Relaxed surfaces of YNiTl (Pmma)

Miller indices refer to the conventional cell with roughly a = 13.5 Å, b = 3.7 Å, c = 7.5 Å. A slab's termination, or an adsorbate's site, needn't be the most stable one. Unless it was free, the lattice is the bulk crystal's, which may come from another functional.

A (311) slab (24 Ni, 24 Tl and 24 Y atoms), relaxed in r2SCAN:
72
Lattice="8.4466 0 0 -3.5217 16.5244 0 0 0 24.8779" pbc="T T F"
Tl 4.844 8.898 7.626
Tl 0.493 6.52 8.04
Ni 3.088 7.015 8.021
Tl 3.158 4.321 8.076
Ni 6.474 1.165 8.228
Y 0.029 3.269 8.281
Y -1.57 11.437 8.303
Ni 1.14 12.326 8.293
Y 2.696 14.866 8.311
Tl 0.502 0.033 8.356
Tl -0.522 14.457 8.502
Y 1.662 9.549 8.718
Y 5.805 6.087 8.752
Ni -1.164 8.609 8.846
Y 3.651 1.223 8.88
Tl 3.767 11.895 8.922
Ni 5.641 3.217 9.043
Ni 5.413 14.01 9.284
Ni 1.382 4.884 10.258
Ni -0.416 10.234 10.499
Ni 1.204 15.668 10.489
Tl 3.086 6.987 10.554
Y 6.72 1.192 10.818
Y 1.033 12.736 10.846
Y 5.323 9.363 10.884
Tl 1.449 2.245 10.972
Tl 7.255 4.423 10.989
Y -0.108 7.474 11.226
Tl -2.057 12.411 11.278
Tl 3.701 14.572 11.274
Y 4.132 4.077 11.372
Y -1.525 15.635 11.465
Ni 3.956 1.182 11.64
Ni 5.634 6.602 11.585
Ni 3.807 11.917 11.836
Tl 2.068 9.841 11.856
Ni -0.285 2.878 13.042
Tl 1.453 4.954 13.022
Ni -0.434 13.613 13.238
Ni 6.335 8.193 13.292
Y 1.525 15.684 13.413
Y -0.61 10.718 13.506
Tl 8.267 0.223 13.604
Tl 5.579 2.384 13.6
Y 3.629 7.321 13.652
Tl 4.713 10.372 13.889
Tl 2.073 12.55 13.906
Y 2.489 2.059 14.032
Y 6.646 5.432 13.993
Y 5.249 13.603 14.059
Tl 0.436 7.808 14.324
Ni 3.937 4.561 14.379
Ni -1.204 15.651 14.389
Ni 2.14 9.911 14.62
Ni 6.556 0.785 15.593
Ni -2.119 11.578 15.835
Tl -0.245 2.9 15.956
Ni 4.686 6.186 16.032
Y -0.13 13.572 15.998
Y 6.164 8.708 16.125
Y 1.86 5.246 16.16
Tl 4.044 0.338 16.376
Tl 3.02 14.762 16.522
Ni 2.381 2.469 16.585
Y 5.092 3.358 16.574
Y 3.493 11.527 16.596
Ni 5.495 13.63 16.65
Y -2.696 16.453 16.567
Tl 3.028 8.275 16.838
Tl 0.364 10.474 16.801
Ni 0.434 7.78 16.857
Tl 7.124 5.897 17.252

A (201) slab (18 Ni, 18 Tl and 18 Y atoms), relaxed in r2SCAN:
54
Lattice="3.7238 0 0 0 20.0606 0 0 0 28.7173" pbc="T T F"
Tl 1.862 1.476 7.79
Tl 1.862 8.985 7.815
Y 0 18.729 7.832
Y 0 14.954 7.931
Tl 1.862 12.285 8.238
Ni 1.862 6.374 8.409
Ni 1.862 16.904 8.744
Y 0 4.097 8.757
Ni 0 10.528 9.12
Ni 0 0.957 9.812
Ni 1.862 14.713 9.971
Y 0 7.432 10.121
Tl 1.862 19.174 10.371
Ni 1.862 5.29 10.519
Tl 1.862 2.548 10.935
Y 0 16.624 10.996
Tl 1.862 10.085 11.055
Y 0 12.729 11.084
Y 0 4.435 12.618
Tl 1.862 7.124 12.709
Y 0 0.55 12.787
Tl 1.862 14.637 12.794
Ni 1.862 11.877 13.194
Tl 1.862 18.035 13.462
Y 0 9.789 13.718
Ni 1.862 2.509 13.763
Ni 0 16.145 14.065
Ni 0 6.777 14.652
Ni 1.862 0.353 14.954
Y 0 13.133 14.999
Tl 1.862 4.888 15.255
Ni 1.862 11.046 15.524
Y 0 2.311 15.93
Tl 1.862 8.286 15.923
Tl 1.862 15.798 16.008
Y 0 18.487 16.1
Y 0 10.193 17.634
Y 0 6.298 17.721
Tl 1.862 12.838 17.662
Tl 1.862 0.314 17.782
Ni 1.862 17.632 18.198
Tl 1.862 3.748 18.346
Y 0 15.491 18.597
Ni 1.862 8.209 18.746
Ni 0 1.904 18.905
Ni 0 12.394 19.597
Ni 1.862 6.018 19.973
Y 0 18.826 19.96
Ni 1.862 16.548 20.308
Tl 1.862 10.637 20.479
Y 0 7.969 20.786
Tl 1.862 1.386 20.927
Y 0 4.193 20.885
Tl 1.862 13.937 20.902

A (101) slab (12 Ni, 12 Tl and 12 Y atoms), relaxed in r2SCAN with the first 14 atoms held:
36
Lattice="3.7238 0 0 0 15.1655 0 0 0 28.3113" pbc="T T F"
Tl 1.862 7.341 11.837
Ni 1.862 14.472 11.894
Ni 1.862 12.064 12.322
Tl 1.862 4.029 12.38
Y 0 9.861 12.775
Y 0 13.597 13.888
Tl 1.862 1.061 14.093
Ni 0 3.041 14.095
Y 0 6.204 14.216
Ni 1.862 8.368 14.455
Tl 1.862 11.135 14.981
Tl 1.862 4.026 15.801
Ni 1.862 6.793 16.327
Y 0 8.957 16.566
Y 0 2.505 7.888
Ni 1.862 4.693 8.094
Tl 1.862 7.369 8.391
Tl 1.862 0.176 9.11
Ni 1.862 2.997 9.791
Tl 1.862 10.322 9.97
Y 0 5.194 10.069
Ni 0 8.385 10.152
Y 0 12.98 10.348
Y 0 1.482 11.462
Ni 0 12.168 16.634
Tl 1.862 14.12 16.646
Y 0 1.576 16.87
Y 0 5.314 18.031
Ni 1.862 3.056 18.448
Tl 1.862 11.155 18.508
Ni 1.862 0.596 18.896
Tl 1.862 7.908 19.01
Y 0 13.753 19.221
Y 0 2.184 20.288
Ni 0 6.577 20.327
Tl 1.862 4.802 20.817
